Relaxed surfaces of TaSe2 (P63/mmc)

Miller indices refer to the conventional cell with roughly a = 3.5 Å, c = 13.0 Å. A slab's termination, or an adsorbate's site, needn't be the most stable one. Unless it was free, the lattice is the bulk crystal's, which may come from another functional.

A (0001) slab (16 Se and 8 Ta atoms), relaxed in r2SCAN+rVV10:
24
Lattice="3.455 0 0 0 11.9364 0 0 0 24.7863" pbc="T T F"
Se 0 3.987 7.444
Se 0 9.955 7.444
Se 1.728 1.002 7.46
Se 1.728 6.97 7.46
Ta 0 2.009 9.122
Ta 1.728 4.977 9.12
Ta 0 7.977 9.122
Ta 1.728 10.946 9.12
Se 1.728 1.001 10.78
Se 0 3.987 10.794
Se 1.728 6.969 10.78
Se 0 9.955 10.794
Se 0 1.981 13.992
Se 1.728 4.967 14.007
Se 0 7.949 13.992
Se 1.728 10.935 14.007
Ta 1.728 0.991 15.666
Ta 0 3.96 15.664
Ta 1.728 6.959 15.666
Ta 0 9.928 15.664
Se 0 1.981 17.343
Se 1.728 4.966 17.327
Se 0 7.95 17.343
Se 1.728 10.935 17.327
